Relaxed structures from a DFT study of these cases:
- an O vacancy with added NH near the interface of amorphous Al2O3 on bixbyite In2O3(001)
- an O vacancy near the interface of amorphous Al2O3 on bixbyite In2O3(001)

They can include metastable forms and reference structures, such as a clean host or a free molecule. Learned potentials proposed many of the starting structures, and made any amorphous part.

A periodic cell (Al44HIn48NO137, charge -2), relaxed in r2SCAN:
231
Lattice="10.1571 0 0 0 10.1571 0 0 0 26.5713" pbc="T T T"
O 6.511 4.063 0.071
O 1.956 4.509 0.239
O 3.888 9.473 0.315
In 2.673 7.776 0.951
In 7.877 2.704 1.107
In 0.092 4.96 1.092
In 7.615 7.761 1.144
In 0.213 9.843 1.064
In 5.29 0.575 1.242
In 2.711 2.796 1.235
In 5.362 5.444 1.261
O 9.312 1.256 2.066
O 1.205 6.452 2.12
O 6.313 9.103 2.114
O 4.212 4.033 2.205
O 4.012 6.798 2.311
O 9.082 8.67 2.446
O 1.727 9.178 2.385
O 3.664 1.341 2.523
O 8.735 4.144 2.461
O 6.804 6.347 2.509
O 6.507 1.755 2.595
O 1.365 3.654 2.657
In 7.826 0.132 3.324
In 2.664 5.259 3.319
In 9.978 2.684 3.681
In 0.48 7.768 3.65
In 5.515 7.77 3.671
In 4.923 2.683 3.762
In 2.664 0.163 3.986
In 7.793 5.232 4.06
O 3.994 8.734 4.746
O 1.352 1.713 4.815
O 6.446 3.686 4.819
O 9.102 6.82 4.791
O 6.786 9.202 4.843
O 8.743 1.278 4.858
O 3.659 4.146 4.892
O 1.726 6.364 4.873
O 9.211 4.037 5.246
O 6.316 6.446 5.224
O 1.244 9.119 5.193
O 4.098 1.345 5.264
In 0.152 0.5 6.221
In 2.682 2.714 6.222
In 7.774 2.704 6.23
In 5.217 4.913 6.239
In 0.155 5.592 6.223
In 2.668 7.788 6.216
In 7.753 7.787 6.208
In 5.224 9.977 6.208
O 6.33 1.372 7.184
O 1.263 4.055 7.205
O 4.096 6.451 7.199
O 9.184 9.125 7.181
O 3.639 9.218 7.544
O 1.712 1.289 7.577
O 9.109 1.736 7.64
O 6.792 4.133 7.558
O 8.73 6.365 7.551
O 6.41 8.756 7.624
O 4.016 3.672 7.672
O 1.339 6.828 7.652
In 7.749 0.173 8.398
In 2.679 5.252 8.438
In 4.861 7.8 8.749
In 0.492 2.713 8.758
In 5.561 2.711 8.772
In 9.949 7.793 8.76
In 2.673 0.175 9.102
In 7.762 5.254 9.087
O 6.408 6.829 9.845
O 4.008 1.744 9.944
O 9.108 3.67 9.877
O 1.321 8.77 9.904
O 8.715 9.231 9.947
O 6.784 1.281 9.951
O 1.704 4.143 9.994
O 3.633 6.384 9.979
O 6.361 4.067 10.316
O 9.183 6.449 10.34
O 4.085 9.159 10.324
O 1.243 1.379 10.362
In 5.191 0.539 11.321
In 2.669 2.697 11.341
In 7.779 2.708 11.269
In 0.124 4.89 11.299
In 5.245 5.607 11.287
In 2.676 7.827 11.294
In 7.715 7.81 11.263
In 0.112 10.014 11.302
O 4.13 4.037 12.192
O 6.262 9.136 12.252
O 9.18 1.388 12.411
O 1.217 6.442 12.355
O 6.801 6.402 12.622
O 6.419 1.808 12.654
O 8.722 4.134 12.664
O 4.016 6.887 12.7
O 9.086 8.776 12.651
O 1.676 9.204 12.682
O 1.349 3.662 12.762
O 3.602 1.305 12.873
In 7.674 0.127 13.421
In 2.719 5.284 13.374
In 0.412 7.774 13.798
In 4.868 2.72 13.889
In 9.991 2.759 13.929
In 5.494 7.776 13.931
H 7.139 3.372 14.05
In 7.933 5.449 14.157
In 2.554 0.075 14.294
O 3.787 4.279 14.827
O 8.952 7.071 14.94
O 6.964 8.984 14.904
N 6.758 3.515 14.981
O 1.065 1.444 15.116
O 4.105 9.005 15.066
O 8.686 1.083 15.245
O 5.757 1.176 15.241
O 9.416 4.27 15.308
O 6.106 6.208 15.274
O 2.113 6.31 15.261
O 1.103 8.927 15.479
Al 7.223 1.896 15.819
Al 7.989 8.135 15.985
Al 4.735 0.101 16.139
Al 10.135 0.19 16.117
Al 6.042 4.743 16.176
O 3.332 1.162 16.326
Al 3.056 4.968 16.286
O 1.618 3.895 16.474
Al 1.91 2.104 16.745
Al 0.084 4.82 16.732
Al 1.686 7.362 16.658
O 9.136 9.088 16.979
O 4.671 4.09 17.102
O 0.143 6.54 17.245
O 7.46 4.878 17.366
O 7.065 7.623 17.382
O 0.621 1.099 17.557
O 7.299 2.035 17.579
O 2.884 6.16 17.637
O 5.563 9.881 17.625
O 1.48 8.538 18.042
O 9.76 3.949 18.311
Al 7.996 3.481 18.38
Al 7.586 6.314 18.389
Al 9.883 8.124 18.378
O 2.467 2.771 18.489
Al 4.189 3.201 18.536
Al 5.855 8.287 18.602
Al 6.516 0.797 18.74
O 4.147 8.006 19.023
Al 0.759 0.698 19.282
Al 1.096 3.585 19.342
O 5.024 1.817 19.386
Al 3.364 6.226 19.395
O 6.203 6.579 19.393
Al 2.602 8.723 19.38
O 8.892 6.943 19.453
O 4.29 4.564 19.642
O 6.822 9.392 19.626
O 9.756 9.521 19.64
O 6.938 3.896 19.704
O 2.461 0.278 19.778
O 7.725 1.426 20.057
O 0.301 2.192 20.165
O 1.879 4.878 20.241
O 2.093 7.319 20.298
Al 5.945 5.298 20.582
Al 8.245 9.821 20.677
Al 3.937 1.02 20.771
Al 6.49 2.559 20.907
O 4.286 6.258 21.209
Al 8.566 6.773 21.254
Al 3.689 4.243 21.404
O 3.105 2.481 21.505
Al 9.259 2.262 21.551
Al 1.659 6.159 21.639
O 5.54 1.218 21.73
O 7.307 5.664 21.719
O 5.447 3.936 21.769
O 7.906 8.359 21.804
O 3.74 9.492 21.76
O 9.175 0.536 22.022
O 10.048 6.104 21.994
O 7.758 2.948 22.095
Al 3.991 7.717 22.192
O 0.147 3.386 22.488
O 2.495 4.68 22.672
Al 1.828 2.859 22.802
O 1.499 0.972 22.92
O 2.396 7.357 22.85
Al 6.937 4.233 23.078
Al 2.938 10.151 23.191
Al 6.95 8.287 23.348
Al 0.016 0.08 23.401
Al 9.95 4.944 23.401
Al 5.74 1.183 23.476
O 5.224 7.748 23.474
O 0.105 8.57 23.933
O 6.915 10.022 23.968
O 4.116 0.917 24.105
O 6.163 2.736 24.142
O 6.122 5.4 24.139
O 8.425 4.66 24.159
O 7.952 7.355 24.424
O 0.855 5.867 24.537
Al 1.752 7.707 24.538
O 1.662 3.154 24.574
O 2.493 9.357 24.642
O 9.504 1.067 24.768
Al 4.83 6.349 24.882
Al 2.333 4.878 25.137
O 4.112 4.577 25.266
Al 7.475 5.773 25.277
Al 7.939 0.362 25.369
O 3.134 6.799 25.412
Al 9.445 7.764 25.386
Al 0.483 2.264 25.57
Al 5.279 3.275 25.566
Al 3.237 0.483 25.741
O 6.014 6.734 26.264
O 0.885 8.059 26.29
O 8.616 9.15 26.283
O 4.233 2.016 26.41
O 1.611 1.179 26.499
O 6.942 1.197 26.484
O 9.593 3.24 26.533
O 8.792 6.339 26.529

A periodic cell (Al44HIn48NO137), relaxed in r2SCAN:
231
Lattice="10.1571 0 0 0 10.1571 0 0 0 26.5713" pbc="T T T"
O 6.492 4.038 0.12
O 1.962 4.523 0.257
O 3.881 9.478 0.347
In 2.677 7.774 0.943
In 7.877 2.701 1.111
In 0.087 4.968 1.071
In 7.6 7.761 1.135
In 0.212 9.835 1.057
In 5.291 0.581 1.245
In 2.706 2.797 1.228
In 5.345 5.441 1.251
O 9.317 1.248 2.086
O 1.199 6.444 2.134
O 6.31 9.105 2.128
O 4.2 4.042 2.224
O 4.006 6.801 2.331
O 1.72 9.176 2.404
O 3.662 1.349 2.541
O 8.74 4.144 2.474
O 6.791 6.347 2.518
O 9.073 8.666 2.461
O 6.505 1.75 2.62
O 1.371 3.643 2.673
In 7.828 0.131 3.316
In 2.655 5.255 3.31
In 0.481 7.771 3.643
In 9.976 2.684 3.674
In 5.518 7.771 3.663
In 4.917 2.688 3.759
In 2.661 0.166 3.983
In 7.793 5.237 4.052
O 4.003 8.737 4.749
O 1.349 1.716 4.826
O 6.443 3.692 4.819
O 9.105 6.822 4.794
O 6.791 9.202 4.846
O 8.742 1.282 4.86
O 3.657 4.151 4.901
O 1.73 6.368 4.874
O 6.319 6.451 5.23
O 1.248 9.123 5.201
O 4.096 1.347 5.271
O 9.209 4.044 5.252
In 0.155 0.509 6.216
In 2.686 2.718 6.22
In 7.779 2.71 6.222
In 5.221 4.912 6.235
In 0.157 5.599 6.215
In 2.67 7.791 6.208
In 7.755 7.792 6.204
In 5.229 9.98 6.199
O 6.337 1.379 7.168
O 1.268 4.061 7.199
O 4.097 6.454 7.186
O 9.184 9.133 7.167
O 8.733 6.374 7.543
O 3.638 9.223 7.534
O 1.719 1.294 7.577
O 9.12 1.744 7.632
O 6.801 4.139 7.551
O 1.338 6.832 7.641
O 6.41 8.769 7.614
O 4.026 3.676 7.668
In 7.754 0.186 8.389
In 2.682 5.256 8.425
In 4.857 7.813 8.737
In 0.504 2.716 8.761
In 5.575 2.718 8.771
In 9.952 7.802 8.752
In 2.679 0.182 9.102
In 7.773 5.26 9.084
O 6.412 6.84 9.806
O 6.797 1.299 9.93
O 4.018 1.748 9.923
O 9.121 3.679 9.859
O 1.328 8.775 9.883
O 8.727 9.242 9.922
O 1.723 4.14 9.979
O 3.625 6.404 9.951
O 6.373 4.081 10.3
O 9.192 6.457 10.321
O 4.087 9.165 10.31
O 1.256 1.381 10.356
In 7.713 7.832 11.241
In 5.191 0.546 11.322
In 7.791 2.727 11.276
In 0.152 4.902 11.288
In 5.231 5.626 11.25
In 2.676 7.838 11.299
In 0.124 10.015 11.302
In 2.692 2.693 11.353
O 4.154 4.051 12.163
O 6.275 9.146 12.228
O 1.238 6.445 12.34
O 9.187 1.391 12.385
O 6.435 1.796 12.615
O 8.764 4.157 12.619
O 6.767 6.423 12.553
O 9.094 8.775 12.624
O 1.368 3.666 12.747
O 4.019 6.89 12.675
O 1.682 9.214 12.662
O 3.637 1.327 12.853
In 7.683 0.125 13.425
In 2.746 5.277 13.387
In 0.404 7.758 13.796
In 10.002 2.747 13.904
In 4.998 2.764 13.852
In 5.482 7.775 13.935
In 7.835 5.418 14.046
In 2.559 0.094 14.286
O 3.861 4.258 14.812
O 8.914 7.007 14.864
O 6.968 8.963 14.887
O 4.108 9.009 15.032
O 1.043 1.426 15.086
N 6.87 3.53 15.113
O 8.662 1.057 15.231
O 5.719 1.193 15.21
O 6.101 6.172 15.247
O 2.151 6.287 15.245
H 7.894 3.717 15.292
O 9.403 4.221 15.304
O 1.101 8.909 15.446
Al 7.189 1.844 15.843
Al 7.986 8.076 15.96
Al 4.719 0.099 16.131
Al 10.124 0.164 16.103
O 3.298 1.127 16.306
Al 6.051 4.746 16.255
Al 3.083 4.931 16.285
O 1.625 3.874 16.42
Al 1.896 2.092 16.743
Al 0.086 4.788 16.731
Al 1.694 7.319 16.66
O 9.135 9.044 16.943
O 4.645 4.097 17.129
O 0.135 6.514 17.205
O 7.486 4.88 17.412
O 7.056 7.594 17.369
O 0.61 1.079 17.541
O 7.314 2 17.6
O 2.871 6.129 17.636
O 5.569 9.879 17.604
O 1.477 8.512 18.024
O 9.774 3.925 18.309
Al 8.002 3.458 18.408
Al 7.599 6.319 18.416
Al 9.881 8.121 18.368
O 2.449 2.772 18.48
Al 4.174 3.195 18.562
Al 5.853 8.278 18.593
Al 6.507 0.787 18.754
O 4.143 7.992 19.002
Al 0.751 0.697 19.277
O 5.007 1.802 19.389
Al 1.095 3.579 19.366
Al 3.37 6.221 19.398
O 6.21 6.578 19.409
Al 2.597 8.714 19.367
O 8.911 6.942 19.46
O 6.82 9.379 19.619
O 9.747 9.52 19.622
O 6.935 3.881 19.725
O 4.288 4.558 19.662
O 2.453 0.267 19.775
O 7.715 1.415 20.08
O 0.295 2.184 20.174
O 1.882 4.862 20.276
O 2.099 7.313 20.299
Al 5.947 5.294 20.597
Al 8.243 9.815 20.676
Al 3.927 1.013 20.779
Al 6.491 2.552 20.93
O 4.287 6.256 21.222
Al 8.571 6.771 21.262
Al 3.688 4.243 21.427
O 3.099 2.478 21.517
Al 9.259 2.253 21.568
Al 1.662 6.162 21.644
O 5.529 1.217 21.744
O 7.313 5.66 21.737
O 5.449 3.936 21.794
O 7.905 8.356 21.811
O 3.739 9.491 21.776
O 9.181 0.523 22.03
O 10.055 6.108 22.01
O 7.759 2.938 22.12
Al 3.994 7.716 22.197
O 0.15 3.38 22.509
O 2.502 4.676 22.716
Al 1.831 2.853 22.82
O 1.501 0.97 22.95
O 2.401 7.352 22.864
Al 6.94 4.232 23.089
Al 2.942 10.149 23.207
Al 0.017 0.073 23.409
Al 9.957 4.945 23.408
Al 6.949 8.288 23.35
Al 5.737 1.184 23.486
O 5.223 7.739 23.493
O 0.114 8.566 23.956
O 6.908 10.018 23.984
O 4.116 0.915 24.131
O 6.168 2.729 24.17
O 8.433 4.664 24.177
O 6.125 5.391 24.17
O 7.953 7.367 24.443
Al 1.758 7.706 24.541
O 1.667 3.146 24.602
O 0.853 5.874 24.566
O 2.495 9.354 24.664
O 9.503 1.054 24.788
Al 4.835 6.365 24.888
Al 2.334 4.869 25.137
O 4.116 4.592 25.312
Al 7.49 5.786 25.27
Al 7.933 0.354 25.376
O 3.14 6.817 25.445
Al 9.454 7.765 25.394
Al 0.476 2.254 25.575
Al 5.277 3.279 25.577
Al 3.235 0.477 25.752
O 6.024 6.742 26.288
O 0.88 8.074 26.327
O 8.616 9.147 26.305
O 4.23 2.016 26.434
O 1.602 1.175 26.53
O 6.953 1.177 26.519
O 8.794 6.339 26.548
O 9.597 3.23 26.556

A periodic cell (Al44HIn48NO137), relaxed in r2SCAN:
231
Lattice="10.1571 0 0 0 10.1571 0 0 0 26.5713" pbc="T T T"
O 6.47 4.039 0.123
O 1.978 4.503 0.29
O 3.889 9.495 0.352
In 2.696 7.788 0.952
In 7.884 2.713 1.112
In 0.097 4.972 1.096
In 7.612 7.773 1.143
In 0.224 9.847 1.058
In 5.307 0.592 1.245
In 2.715 2.78 1.255
In 5.37 5.451 1.282
O 9.333 1.258 2.086
O 1.221 6.449 2.14
O 6.322 9.114 2.134
O 4.213 4.046 2.232
O 4.024 6.811 2.345
O 1.736 9.189 2.408
O 8.749 4.146 2.481
O 6.818 6.357 2.532
O 9.092 8.674 2.467
O 3.685 1.348 2.552
O 6.522 1.758 2.625
O 1.384 3.648 2.692
In 7.846 0.138 3.32
In 2.676 5.259 3.321
In 0.503 7.779 3.648
In 9.993 2.681 3.684
In 5.542 7.777 3.676
In 4.943 2.693 3.768
In 2.687 0.164 3.994
In 7.818 5.24 4.066
O 1.376 1.716 4.831
O 6.472 3.694 4.828
O 9.135 6.822 4.797
O 4.028 8.74 4.761
O 8.767 1.281 4.864
O 3.685 4.156 4.908
O 1.756 6.374 4.883
O 6.818 9.204 4.851
O 6.346 6.453 5.239
O 1.278 9.122 5.209
O 4.125 1.348 5.276
O 9.238 4.045 5.26
In 0.188 0.509 6.221
In 2.717 2.721 6.223
In 7.811 2.711 6.234
In 5.252 4.912 6.244
In 0.189 5.599 6.226
In 2.7 7.793 6.222
In 7.787 7.792 6.207
In 5.26 9.982 6.207
O 6.37 1.379 7.169
O 1.307 4.064 7.206
O 4.13 6.454 7.194
O 9.221 9.128 7.169
O 8.764 6.375 7.543
O 3.679 9.222 7.547
O 1.762 1.293 7.581
O 9.161 1.736 7.63
O 6.831 4.141 7.559
O 6.446 8.766 7.617
O 4.06 3.672 7.673
O 1.373 6.829 7.654
In 7.795 0.177 8.387
In 2.724 5.255 8.437
In 4.906 7.803 8.747
In 0.552 2.709 8.761
In 5.612 2.721 8.778
In 9.986 7.802 8.759
In 2.737 0.201 9.111
In 7.804 5.266 9.09
O 9.163 3.686 9.814
O 6.457 6.844 9.828
O 6.844 1.296 9.912
O 1.379 8.789 9.87
O 8.762 9.235 9.933
O 4.068 1.763 9.958
O 1.776 4.13 9.991
O 3.681 6.394 9.963
O 6.397 4.08 10.317
O 9.234 6.454 10.315
O 4.148 9.174 10.315
O 1.318 1.388 10.367
In 7.858 2.728 11.246
In 5.263 0.534 11.318
In 0.212 4.902 11.275
In 5.28 5.63 11.299
In 2.716 7.847 11.283
In 7.772 7.802 11.275
In 0.183 10.008 11.295
In 2.737 2.712 11.391
O 4.17 4.078 12.259
O 1.291 6.463 12.276
O 6.335 9.139 12.294
O 9.284 1.404 12.365
O 8.848 4.139 12.543
O 6.53 1.744 12.566
O 6.797 6.427 12.59
O 9.156 8.777 12.62
O 4.055 6.957 12.677
O 1.718 9.207 12.676
O 1.447 3.691 12.814
O 3.697 1.358 12.885
In 7.803 0.156 13.387
In 2.776 5.356 13.408
In 5.11 2.74 13.82
In 0.448 7.707 13.812
In 10.027 2.748 13.919
In 5.51 7.869 13.925
In 7.893 5.317 14.044
In 2.566 0.114 14.266
N 6.574 3.851 14.789
O 8.89 7.008 14.76
O 4.105 4.87 14.944
O 4.129 9.097 15.029
O 7.042 9.172 15.049
O 1.082 1.413 15.091
O 8.722 0.973 15.229
H 7.217 3.162 15.159
O 9.343 4.185 15.244
O 1.859 6.324 15.178
O 5.775 1.257 15.253
O 6.3 6.571 15.406
O 1.113 8.902 15.495
Al 7.821 7.842 15.919
Al 5.761 4.928 16.042
Al 10.127 0.106 16.092
Al 4.677 0.196 16.15
Al 7.197 0.649 16.15
O 1.593 3.876 16.343
Al 2.992 4.987 16.293
O 3.307 1.207 16.41
Al 0.003 4.785 16.637
Al 1.494 7.372 16.635
Al 1.84 2.088 16.761
O 9.032 9.031 16.874
O 4.497 4.157 17.191
O 10.127 6.497 17.169
O 7.257 4.887 17.297
O 5.948 10.002 17.361
O 0.596 1.009 17.54
O 7.158 7.62 17.545
O 7.383 1.86 17.564
O 2.716 6.21 17.558
O 9.62 3.86 18.144
O 1.298 8.415 18.145
Al 7.836 3.447 18.185
Al 9.652 8.087 18.35
O 2.313 2.803 18.475
Al 7.449 6.188 18.481
Al 4.057 3.184 18.583
Al 5.867 8.29 18.608
O 4.17 8.519 18.585
Al 6.499 0.842 18.808
Al 0.669 0.598 19.279
O 4.922 1.768 19.342
Al 0.85 3.522 19.261
Al 2.807 5.826 19.256
Al 2.638 8.694 19.275
O 6.04 6.594 19.445
O 8.805 6.848 19.498
O 6.873 3.885 19.64
O 9.583 9.481 19.615
O 6.685 9.429 19.686
O 2.35 0.207 19.839
O 3.984 4.537 19.764
O 1.397 5.013 19.994
O 7.683 1.411 20.14
O 0.205 2.123 20.134
O 2.457 7.232 20.32
Al 5.916 5.375 20.713
Al 8.148 9.805 20.72
Al 3.908 0.97 20.78
Al 6.507 2.577 20.935
Al 8.556 6.765 21.291
Al 9.211 2.21 21.537
O 3.131 2.464 21.573
Al 3.801 4.241 21.585
O 4.474 6.099 21.603
Al 1.621 6.184 21.642
O 5.525 1.221 21.729
O 5.511 3.878 21.786
O 7.348 5.618 21.759
O 7.836 8.336 21.832
O 3.762 9.466 21.794
O 9.156 0.49 22.044
O 7.759 2.928 22.139
O 10.044 6.16 22.058
Al 3.994 7.669 22.22
O 0.103 3.353 22.466
O 2.348 4.683 22.483
Al 1.778 2.83 22.759
O 2.369 7.362 22.86
O 1.493 0.958 22.953
Al 6.982 4.217 23.121
Al 2.949 10.141 23.207
Al 0.009 0.073 23.416
Al 9.986 4.923 23.408
Al 6.919 8.302 23.395
Al 5.732 1.192 23.471
O 5.196 7.785 23.58
O 0.112 8.572 23.974
O 6.909 10.038 23.995
O 4.117 0.922 24.132
O 6.175 2.728 24.176
O 8.465 4.665 24.199
O 6.152 5.389 24.183
O 1.633 3.207 24.546
O 7.948 7.382 24.467
O 0.876 5.872 24.573
Al 1.757 7.711 24.552
O 2.503 9.353 24.671
O 9.506 1.07 24.792
Al 4.845 6.377 24.875
O 4.086 4.58 25.188
Al 2.32 4.895 25.199
Al 7.507 5.794 25.282
Al 7.938 0.374 25.38
Al 9.452 7.783 25.409
O 3.139 6.809 25.475
Al 0.484 2.281 25.559
Al 5.26 3.295 25.561
Al 3.246 0.486 25.747
O 6.024 6.735 26.301
O 0.884 8.082 26.34
O 8.62 9.165 26.314
O 4.232 2.033 26.435
O 1.614 1.202 26.512
O 6.964 1.188 26.531
O 9.61 3.247 26.561
O 8.806 6.347 26.561

A periodic cell (Al44HIn48NO137, charge +3, net moment 1 μB), relaxed in r2SCAN:
231
Lattice="10.1571 0 0 0 10.1571 0 0 0 26.5713" pbc="T T T"
O 9.633 3.222 0.006
O 1.994 4.401 0.029
O 6.678 4.121 0.068
O 3.902 9.347 0.316
In 0.065 4.961 1.048
In 2.632 7.764 0.999
In 0.188 9.781 1.075
In 2.728 2.651 1.249
In 7.924 2.695 1.187
In 5.319 5.4 1.201
In 7.604 7.723 1.188
In 5.268 0.49 1.298
O 9.311 1.22 2.071
O 1.243 6.369 2.061
O 4.202 3.962 2.155
O 6.326 9.076 2.151
O 3.998 6.743 2.306
O 1.711 9.134 2.419
O 1.382 3.623 2.544
O 8.785 4.144 2.494
O 6.765 6.286 2.507
O 9.091 8.623 2.47
O 3.682 1.262 2.571
O 6.518 1.718 2.593
In 2.688 5.202 3.318
In 7.848 0.105 3.357
In 10.018 2.679 3.689
In 0.503 7.729 3.662
In 5.527 7.718 3.687
In 4.946 2.653 3.773
In 2.678 0.121 4.034
In 7.806 5.219 4.072
O 4.019 8.697 4.749
O 1.387 1.715 4.808
O 6.471 3.662 4.816
O 1.747 6.343 4.839
O 9.125 6.798 4.79
O 6.806 9.17 4.849
O 8.781 1.272 4.853
O 3.69 4.117 4.873
O 9.244 4.026 5.248
O 6.348 6.425 5.236
O 1.266 9.098 5.21
O 4.124 1.32 5.276
In 0.185 0.499 6.23
In 2.723 2.698 6.236
In 7.812 2.698 6.239
In 5.255 4.89 6.247
In 0.181 5.577 6.232
In 2.698 7.767 6.223
In 7.786 7.776 6.218
In 5.261 9.963 6.218
O 6.369 1.369 7.174
O 1.312 4.05 7.199
O 4.13 6.437 7.186
O 9.214 9.122 7.168
O 8.767 6.365 7.545
O 3.674 9.207 7.538
O 1.754 1.282 7.571
O 9.157 1.734 7.632
O 6.838 4.134 7.557
O 1.369 6.813 7.635
O 6.446 8.755 7.617
O 4.063 3.663 7.661
In 7.788 0.176 8.392
In 2.725 5.249 8.433
In 4.901 7.801 8.742
In 0.539 2.714 8.759
In 5.615 2.719 8.781
In 9.991 7.799 8.752
In 2.735 0.193 9.102
In 7.806 5.267 9.093
O 9.164 3.694 9.848
O 6.458 6.855 9.833
O 6.845 1.298 9.935
O 4.062 1.763 9.949
O 1.377 8.786 9.864
O 8.761 9.241 9.931
O 1.763 4.145 9.988
O 3.678 6.398 9.963
O 6.401 4.091 10.318
O 9.235 6.465 10.325
O 4.151 9.174 10.318
O 1.309 1.395 10.35
In 5.254 0.545 11.313
In 7.846 2.749 11.26
In 0.206 4.917 11.285
In 5.287 5.651 11.283
In 2.72 7.845 11.274
In 7.77 7.825 11.262
In 0.168 10.03 11.268
In 2.719 2.723 11.357
O 4.172 4.091 12.212
O 1.292 6.468 12.316
O 6.332 9.165 12.322
O 9.279 1.438 12.376
O 6.492 1.793 12.594
O 8.832 4.166 12.605
O 6.811 6.449 12.599
O 9.14 8.809 12.623
O 1.715 9.228 12.636
O 4.059 6.955 12.701
O 1.44 3.703 12.809
O 3.674 1.379 12.877
In 7.802 0.199 13.372
In 2.79 5.341 13.413
In 5.029 2.806 13.78
In 0.459 7.769 13.773
In 10.037 2.786 13.938
In 5.513 7.885 13.925
In 7.919 5.395 14.06
In 2.537 0.137 14.219
O 8.935 7.057 14.797
N 6.681 3.725 14.867
O 4.1 4.581 14.899
O 4.152 9.203 15.021
O 1.114 1.462 15.119
O 7.033 9.221 15.077
O 8.741 1 15.235
H 7.402 3.09 15.188
O 2.055 6.33 15.231
O 5.813 1.385 15.281
O 9.329 4.226 15.322
O 6.263 6.387 15.305
O 1.124 8.934 15.445
Al 7.963 7.989 15.925
Al 0.021 0.162 16.1
Al 4.655 0.333 16.117
Al 5.829 4.824 16.106
Al 7.225 0.7 16.161
Al 3.054 5.025 16.318
O 1.607 3.949 16.401
O 3.331 1.327 16.519
Al 0.033 4.817 16.736
Al 1.64 7.383 16.651
Al 1.836 2.175 16.815
O 9.053 9.091 16.91
O 4.564 4.16 17.192
O 0.085 6.55 17.215
O 7.346 4.844 17.295
O 7.075 7.625 17.399
O 5.839 10.023 17.385
O 0.561 1.111 17.557
O 7.415 1.864 17.591
O 2.962 6.301 17.593
O 1.341 8.574 18
Al 7.928 3.444 18.274
O 9.711 3.978 18.323
Al 9.743 8.127 18.343
Al 7.407 6.224 18.372
O 2.317 2.879 18.548
Al 5.873 8.399 18.475
Al 4.064 3.22 18.572
Al 6.482 0.881 18.825
O 4.155 8.294 18.853
O 5.87 6.491 19.195
Al 0.646 0.72 19.293
O 4.913 1.79 19.346
Al 3.769 6.443 19.27
Al 2.529 8.78 19.257
O 8.7 6.915 19.434
Al 0.982 3.62 19.48
O 6.732 9.419 19.613
O 9.643 9.517 19.63
O 6.869 3.895 19.651
O 4.136 4.578 19.715
O 2.347 0.288 19.782
O 7.635 1.425 20.149
O 2.193 7.281 20.114
O 0.187 2.196 20.221
Al 5.825 5.279 20.58
O 1.731 4.732 20.655
Al 8.169 9.86 20.694
Al 3.854 1.01 20.757
Al 6.461 2.6 20.937
O 4.359 6.384 21.17
Al 8.425 6.798 21.231
Al 1.472 6.342 21.419
O 3.01 2.419 21.527
Al 3.547 4.199 21.451
O 5.473 1.239 21.72
Al 9.238 2.292 21.653
O 7.142 5.735 21.727
O 5.375 3.934 21.774
O 7.836 8.399 21.803
O 3.671 9.501 21.764
O 9.922 6.164 21.958
O 9.121 0.551 22.073
O 7.74 3.05 22.094
Al 3.932 7.745 22.165
O 0.158 3.376 22.649
O 2.3 7.292 22.737
Al 1.852 2.798 22.93
O 1.448 0.952 23.058
Al 6.796 4.244 23.084
O 2.801 4.433 23.062
Al 2.899 10.134 23.207
Al 6.94 8.343 23.348
Al 10.102 0.059 23.437
Al 5.674 1.179 23.449
Al 9.847 4.981 23.381
O 5.191 7.846 23.48
O 0.042 8.542 23.959
O 6.867 10.046 23.997
O 4.075 0.883 24.145
O 6.155 2.715 24.128
O 8.283 4.731 24.132
O 5.864 5.351 24.266
O 0.849 5.812 24.475
O 7.832 7.34 24.47
Al 1.682 7.604 24.474
O 2.53 9.212 24.617
O 9.45 1.035 24.831
O 1.685 3.051 24.755
Al 2.5 4.837 24.836
Al 4.899 6.715 24.875
O 3.162 6.626 25.249
Al 7.861 0.396 25.397
Al 7.396 5.701 25.378
Al 9.362 7.772 25.4
Al 0.454 2.162 25.627
O 4.274 4.344 25.562
Al 3.229 0.359 25.743
Al 5.523 2.991 25.739
O 5.999 6.808 26.319
O 0.862 8.002 26.293
O 8.537 9.171 26.327
O 6.832 1.371 26.417
O 4.241 1.874 26.49
O 8.77 6.327 26.545
O 1.595 1.06 26.552
